Relaxed surfaces of H4CaSrBr2Ba (P4/nmm)

Miller indices refer to the conventional cell with roughly a = 4.2 Å, c = 20.5 Å. A slab's termination, or an adsorbate's site, needn't be the most stable one. Unless it was free, the lattice is the bulk crystal's, which may come from another functional.

A (001) slab (2 Ba, 4 Br, 2 Ca, 8 H and 2 Sr atoms), relaxed in r2SCAN with the first 9 atoms held:
18
Lattice="4.1886 0 0 0 4.1886 0 0 0 34.4451" pbc="T T F"
H 0 0 13.109
H 2.094 2.094 13.109
Ca 0 2.094 14.437
H 0 0 15.728
H 2.094 2.094 15.728
Sr 2.094 0 17.131
Br 0 2.094 18.317
Br 2.094 0 20.654
Ba 0 2.094 21.999
Br 2.094 0 7.834
Sr 0 2.094 9.096
H 0 0 10.488
H 2.094 2.094 10.488
Ca 2.094 0 11.777
H 0 0 23.6
H 2.094 2.094 23.6
Ba 2.094 0 25.202
Br 0 2.094 26.614

A (103) slab (6 Ba, 12 Br, 6 Ca, 24 H and 6 Sr atoms), relaxed in r2SCAN:
54
Lattice="4.1886 0 0 0 24.4566 0 0 0 26.6181" pbc="T T F"
Br 2.094 4.434 8.134
Br 2.094 14.134 8.183
H 2.094 10.197 8.447
H 2.094 0.98 8.811
Ba 0 11.721 9.136
Sr 0 2.388 9.311
H 0 22.21 9.344
H 2.094 18.978 9.458
Ba 2.094 7.686 9.587
Ca 2.094 23.419 9.968
H 0 9.023 10.227
Sr 2.094 16.642 10.208
Ca 0 20.098 10.227
H 0 0.127 10.55
H 0 17.784 10.901
H 2.094 21.2 10.951
Br 0 5.649 11.082
Br 0 14.569 11.308
Br 2.094 11.452 11.688
Br 2.094 2.458 11.799
H 2.094 7.941 12.226
H 2.094 23.545 12.266
H 0 20.104 12.52
H 2.094 16.811 12.693
Sr 0 0.354 12.965
Ba 0 9.254 13.02
Ca 2.094 21.34 13.248
Ca 0 17.889 13.37
Ba 2.094 5.518 13.598
Sr 2.094 14.419 13.653
H 0 22.418 13.926
H 2.094 19.125 14.098
H 0 6.831 14.392
H 0 15.684 14.352
Br 0 12.315 14.819
Br 0 3.32 14.93
Br 2.094 0.203 15.31
Br 2.094 9.123 15.537
H 0 18.029 15.667
H 2.094 21.445 15.717
H 2.094 14.645 16.068
H 2.094 5.749 16.391
Ca 2.094 19.131 16.392
Sr 0 22.587 16.41
Ca 0 15.81 16.65
Ba 0 7.086 17.031
H 0 20.251 17.161
Sr 2.094 12.384 17.307
H 2.094 17.019 17.275
Ba 2.094 3.051 17.482
H 0 13.792 17.807
H 0 4.576 18.171
Br 0 0.638 18.435
Br 0 10.339 18.484

A (104) slab (8 Ba, 16 Br, 8 Ca, 32 H and 8 Sr atoms), relaxed in r2SCAN with the first 25 atoms held:
72
Lattice="4.1886 0 0 0 26.8502 0 0 0 28.9153" pbc="T T F"
H 2.094 6.891 12.833
H 0 16.962 12.835
H 2.094 20.316 12.833
H 0 23.67 12.831
Br 0 13.632 12.856
Br 2.094 10.5 13.034
Ba 2.094 4.334 13.471
Ba 0 8.142 13.831
Br 0 1.976 14.268
Br 2.094 25.693 14.446
H 0 5.584 14.469
H 2.094 15.656 14.471
H 0 19.009 14.469
H 2.094 22.363 14.467
Sr 2.094 13.253 15.233
Ca 0 16.665 15.277
Ca 2.094 20.047 15.298
Sr 0 23.459 15.342
H 2.094 4.277 16.106
Br 0 11.019 16.129
H 0 14.349 16.108
H 2.094 17.703 16.106
H 0 21.056 16.104
Br 2.094 7.886 16.307
Ba 2.094 1.72 16.744
Br 2.094 3.845 7.908
H 2.094 0.328 8.06
H 2.094 20.783 8.139
H 0 23.952 8.338
Sr 0 1.707 8.722
Sr 2.094 18.551 8.973
Ca 2.094 25.116 9.049
Ca 0 21.834 9.094
Br 0 16.385 9.346
H 2.094 9.612 9.497
Br 2.094 13.293 9.666
H 0 19.559 9.692
H 0 26.164 9.728
H 2.094 22.756 9.857
Ba 2.094 7.09 10.135
Ba 0 11.007 10.452
Br 0 4.775 11.012
H 0 8.262 11.056
Br 2.094 1.473 11.192
H 2.094 18.231 11.313
H 2.094 24.95 11.336
H 0 21.538 11.388
Sr 2.094 15.744 11.868
Ca 0 19.227 12.133
Ca 2.094 22.657 12.147
Sr 0 26.131 12.135
Ba 0 5.601 17.309
H 0 16.564 17.572
H 2.094 13.184 17.657
Br 2.094 23.07 17.674
Br 0 26.191 17.748
H 0 2.825 17.829
H 2.094 19.869 17.769
Ca 0 14.207 18.368
Ca 2.094 17.516 18.378
Sr 2.094 10.76 18.58
Sr 0 20.881 18.576
H 2.094 15.386 19.112
H 0 18.582 19.236
H 0 12.12 19.296
Br 0 8.612 19.399
H 2.094 1.177 19.506
Br 2.094 4.686 19.835
Ba 2.094 25.316 20.183
Ba 0 2.26 20.322
Br 0 22.897 20.945
H 0 26.634 21.179
